Relaxed surfaces of Sr4LaB3O10 (Cm)

Miller indices refer to the conventional cell with roughly a = 8.4 Å, b = 16.6 Å, c = 3.8 Å, beta = 101.5°. A slab's termination, or an adsorbate's site, needn't be the most stable one. Unless it was free, the lattice is the bulk crystal's, which may come from another functional.

A (010) slab (6 B, 2 La, 20 O and 8 Sr atoms), relaxed in r2SCAN with the first 14 atoms held:
36
Lattice="7.6371 0 0 -1.7524 8.2632 0 0 0 23.9625" pbc="T T F"
O 3.028 2.71 9.766
O 6.847 2.71 9.766
O 2.152 6.842 10.233
O 5.971 6.842 10.233
B 2.341 2.559 10.952
B 6.16 2.559 10.952
Sr 0.173 5.102 11.116
Sr 3.992 5.102 11.116
O 1.886 1.315 11.333
O 5.705 1.315 11.333
O 2.092 3.662 11.761
O 5.91 3.662 11.761
Sr 0.001 0.004 12.287
Sr 3.819 0.004 12.287
O 1.047 2.847 7.215
Sr -0.735 4.143 7.775
Sr 2.744 4.206 7.858
O 5.013 7.759 8.243
O 1.24 7.842 8.255
Sr 1.058 1.003 8.721
O 4.873 5.373 8.674
O 0.929 5.496 8.723
B 5.299 6.669 9.021
B 1.418 6.758 9.045
Sr 4.92 0.725 9.078
O 3.996 6.731 12.949
O 0.109 6.768 12.944
B 3.326 5.931 13.835
B 0.751 5.951 13.832
O -0.034 1.784 14.022
O 3.937 1.799 13.992
La 1.957 2.873 14.04
La 5.773 3.075 14.077
O 0.285 4.715 14.153
O 3.758 4.687 14.171
O 2.042 6.394 14.232

A (010) slab with H2O added as an adsorbate (6 B, 2 H, 2 La, 21 O and 8 Sr atoms), relaxed in r2SCAN with the first 11 atoms held:
39
Lattice="7.6371 0 0 -1.7524 8.2632 0 0 0 23.9625" pbc="T T F"
O 2.042 6.394 7.223
O 0.285 4.715 7.302
O 3.758 4.687 7.284
O -0.034 1.784 7.433
La 1.957 2.873 7.415
La 5.773 3.075 7.378
O 3.937 1.799 7.463
B 3.326 5.931 7.62
B 0.751 5.951 7.623
O 3.996 6.731 8.506
O 0.109 6.768 8.511
Sr 5.859 8.218 9.035
Sr 3.844 0.006 9.07
O 2.078 3.734 9.708
O 5.889 3.66 9.705
O 1.896 1.376 10.026
O 5.757 1.306 10.18
Sr 0.133 5.147 10.431
Sr 4.006 5.147 10.428
B 2.323 2.604 10.479
B 6.162 2.567 10.53
O 2.128 6.797 11.24
O 5.943 6.821 11.237
O 2.977 2.734 11.691
O 6.826 2.792 11.722
B 1.426 6.714 12.449
Sr 1.019 0.909 12.47
Sr 4.85 0.892 12.541
B 5.26 6.717 12.458
O 0.983 5.445 12.844
O 4.827 5.439 12.834
O 1.161 7.839 13.171
O 5.007 7.828 13.202
Sr 2.907 4.115 13.669
Sr 6.735 4.119 13.721
O 1.021 2.677 14.411
O 4.819 2.691 14.432
H 1.022 2.115 15.191
H 4.792 2.156 15.229

A (010) slab with H2O added as an adsorbate (6 B, 2 H, 2 La, 21 O and 8 Sr atoms), relaxed in r2SCAN with the first 11 atoms held:
39
Lattice="7.6371 0 0 -1.7524 8.2632 0 0 0 23.9625" pbc="T T F"
O 1.047 2.847 7.223
Sr -0.735 4.143 7.782
Sr 2.744 4.206 7.865
O 1.24 7.842 8.263
O 5.013 7.759 8.25
Sr 1.058 1.003 8.728
O 4.873 5.373 8.681
O 0.929 5.496 8.73
B 5.299 6.669 9.029
Sr 4.92 0.725 9.085
B 1.418 6.758 9.053
O 6.611 2.587 9.589
O 3.117 2.793 9.801
O 2.154 6.857 10.245
O 5.92 6.807 10.278
B 6.137 2.55 10.876
B 2.338 2.592 10.938
Sr 4.019 5.126 11.051
Sr 0.164 5.239 11.116
O 1.87 1.345 11.261
O 5.777 1.354 11.464
O 5.977 3.714 11.611
O 2.047 3.697 11.747
Sr 3.797 0.118 12.408
Sr -1.723 8.224 12.444
O 3.83 6.812 13.005
O 0.273 6.822 13.051
B 3.384 5.829 13.817
La 5.829 2.988 13.915
B 0.71 5.826 13.864
O 4.072 4.681 14.034
O 0.086 1.705 14.119
O 3.869 1.831 14.059
O 0.003 4.693 14.082
La 2.027 3.093 14.183
O 2.052 5.808 14.351
H 0.576 1.587 15.65
O 1.125 1.943 16.429
H 1.539 1.193 16.863

A (010) slab with H2O added as an adsorbate (6 B, 2 H, 2 La, 21 O and 8 Sr atoms), relaxed in r2SCAN with the first 11 atoms held:
39
Lattice="7.6371 0 0 -1.7524 8.2632 0 0 0 23.9625" pbc="T T F"
O 2.042 6.394 7.223
O 0.285 4.715 7.302
O 3.758 4.687 7.284
O -0.034 1.784 7.433
La 1.957 2.873 7.415
La 5.773 3.075 7.378
O 3.937 1.799 7.463
B 3.326 5.931 7.62
B 0.751 5.951 7.623
O 3.996 6.731 8.506
O 0.109 6.768 8.511
Sr 5.859 8.218 9.033
Sr 3.844 0.005 9.071
O 2.079 3.731 9.709
O 5.89 3.657 9.704
O 1.894 1.373 10.027
O 5.759 1.303 10.182
Sr 0.134 5.146 10.429
Sr 4.006 5.145 10.429
B 2.323 2.6 10.48
B 6.164 2.564 10.529
O 2.129 6.797 11.237
O 5.942 6.817 11.24
O 2.979 2.73 11.691
O 6.829 2.791 11.721
B 1.43 6.711 12.447
Sr 1.02 0.904 12.471
Sr 4.851 0.891 12.542
B 5.259 6.714 12.461
O 0.99 5.441 12.841
O 4.823 5.437 12.837
O 1.165 7.834 13.171
O 5.007 7.826 13.205
Sr 2.909 4.108 13.671
Sr 6.737 4.12 13.717
O 1.018 2.673 14.413
O 4.824 2.69 14.434
H 1.019 2.118 15.196
H 4.801 2.157 15.232

A (010) slab with NH3 added as an adsorbate (6 B, 3 H, 2 La, 1 N, 20 O and 8 Sr atoms), relaxed in r2SCAN with the first 11 atoms held:
40
Lattice="7.6371 0 0 -1.7524 8.2632 0 0 0 23.9625" pbc="T T F"
O 2.042 6.394 7.223
O 0.285 4.715 7.302
O 3.758 4.687 7.284
O -0.034 1.784 7.433
La 1.957 2.873 7.415
La 5.773 3.075 7.378
O 3.937 1.799 7.463
B 3.326 5.931 7.62
B 0.751 5.951 7.623
O 3.996 6.731 8.506
O 0.109 6.768 8.511
Sr 3.836 0.003 9.031
Sr 5.864 8.23 9.072
O 2.056 3.733 9.721
O 5.904 3.678 9.707
O 5.738 1.322 10.105
O 1.91 1.373 10.069
Sr 4.017 5.134 10.446
Sr 0.108 5.169 10.404
B 2.35 2.605 10.488
B 6.106 2.573 10.53
O 5.889 6.759 11.227
O 2.153 6.877 11.257
O 3.076 2.765 11.656
O 6.65 2.754 11.789
Sr 4.852 0.814 12.386
B 1.409 6.771 12.437
B 5.26 6.686 12.479
Sr 0.994 1.026 12.651
O 0.935 5.503 12.772
O 4.861 5.414 12.915
O 4.989 7.824 13.18
O 1.17 7.862 13.215
Sr 2.796 4.173 13.607
Sr -0.75 4.132 13.762
O 1.055 2.791 14.279
H 3.578 0.839 14.814
N 3.627 1.837 15.031
H 2.606 2.097 15.02
H 3.953 1.891 15.99

A (010) slab with NH3 added as an adsorbate (6 B, 3 H, 2 La, 1 N, 20 O and 8 Sr atoms), relaxed in r2SCAN with the first 11 atoms held:
40
Lattice="7.6371 0 0 -1.7524 8.2632 0 0 0 23.9625" pbc="T T F"
O 2.042 6.394 7.223
O 0.285 4.715 7.302
O 3.758 4.687 7.284
O -0.034 1.784 7.433
La 1.957 2.873 7.415
La 5.773 3.075 7.378
O 3.937 1.799 7.463
B 3.326 5.931 7.62
B 0.751 5.951 7.623
O 3.996 6.731 8.506
O 0.109 6.768 8.511
Sr 3.838 0.001 9.025
Sr 5.864 8.227 9.084
O 2.058 3.706 9.74
O 5.886 3.702 9.682
O 1.922 1.349 10.108
O 5.737 1.341 10.076
Sr 0.118 5.161 10.396
B 2.345 2.587 10.523
B 6.118 2.592 10.492
Sr 3.991 5.133 10.47
O 2.173 6.88 11.218
O 5.869 6.741 11.28
O 3.053 2.759 11.708
O 6.7 2.776 11.726
Sr 4.869 0.835 12.365
B 1.448 6.776 12.41
B 5.218 6.676 12.519
Sr 1.035 1.007 12.675
O 0.979 5.503 12.752
O 4.762 5.421 12.941
O 4.992 7.817 13.237
O 1.212 7.869 13.18
Sr 2.713 4.132 13.695
Sr -0.812 4.171 13.682
O 0.96 2.787 14.289
H 6.119 0.749 14.729
N 6.027 1.739 14.985
H 7.035 2.026 15.022
H 5.664 1.751 15.932

A (010) slab with NH3 added as an adsorbate (6 B, 3 H, 2 La, 1 N, 20 O and 8 Sr atoms), relaxed in r2SCAN with the first 11 atoms held:
40
Lattice="7.6371 0 0 -1.7524 8.2632 0 0 0 23.9625" pbc="T T F"
O 2.042 6.394 7.223
O 0.285 4.715 7.302
O 3.758 4.687 7.284
O -0.034 1.784 7.433
La 1.957 2.873 7.415
La 5.773 3.075 7.378
O 3.937 1.799 7.463
B 3.326 5.931 7.62
B 0.751 5.951 7.623
O 3.996 6.731 8.506
O 0.109 6.768 8.511
Sr 5.859 8.219 9.035
Sr 3.842 0.004 9.069
O 2.076 3.73 9.709
O 5.889 3.659 9.705
O 1.896 1.374 10.037
O 5.76 1.305 10.177
Sr 0.132 5.145 10.427
Sr 4.002 5.142 10.427
B 2.32 2.603 10.487
B 6.155 2.567 10.535
O 2.127 6.798 11.237
O 5.944 6.819 11.234
O 2.971 2.741 11.7
O 6.804 2.795 11.736
B 1.419 6.706 12.444
B 5.254 6.722 12.45
Sr 1.007 0.917 12.477
Sr 4.83 0.865 12.526
O 0.995 5.431 12.839
O 4.81 5.447 12.823
O 1.136 7.827 13.162
O 5.002 7.831 13.195
Sr 2.923 4.121 13.683
Sr 6.714 4.152 13.724
O 1.003 2.684 14.415
N 4.826 2.603 14.659
H 5.604 2.128 15.124
H 1.004 2.145 15.211
H 4.05 2.217 15.205

A (010) slab (6 B, 2 La, 20 O and 8 Sr atoms), relaxed in r2SCAN with the first 11 atoms held:
36
Lattice="7.6371 0 0 -1.7524 8.2632 0 0 0 23.9625" pbc="T T F"
O 2.042 6.394 7.223
O 0.285 4.715 7.302
O 3.758 4.687 7.284
O -0.034 1.784 7.433
La 1.957 2.873 7.415
La 5.773 3.075 7.378
O 3.937 1.799 7.463
B 3.326 5.931 7.62
B 0.751 5.951 7.623
O 3.996 6.731 8.506
O 0.109 6.768 8.511
Sr 3.833 0 9.017
Sr 5.866 8.23 9.099
O 2.049 3.701 9.737
O 5.894 3.681 9.698
O 1.927 1.347 10.127
O 5.729 1.327 10.082
Sr 0.103 5.16 10.378
B 2.346 2.589 10.531
B 6.081 2.578 10.527
Sr 3.998 5.118 10.46
O 5.861 6.708 11.233
O 2.16 6.88 11.223
O 3.057 2.783 11.709
O 6.586 2.759 11.799
Sr 4.858 0.769 12.331
B 1.401 6.793 12.396
B 5.227 6.682 12.483
Sr 1.007 1.06 12.748
O 0.915 5.528 12.729
O 4.777 5.432 12.939
O 4.995 7.835 13.17
O 1.175 7.88 13.173
Sr -0.79 4.216 13.725
Sr 2.696 4.226 13.654
O 0.976 2.877 14.255
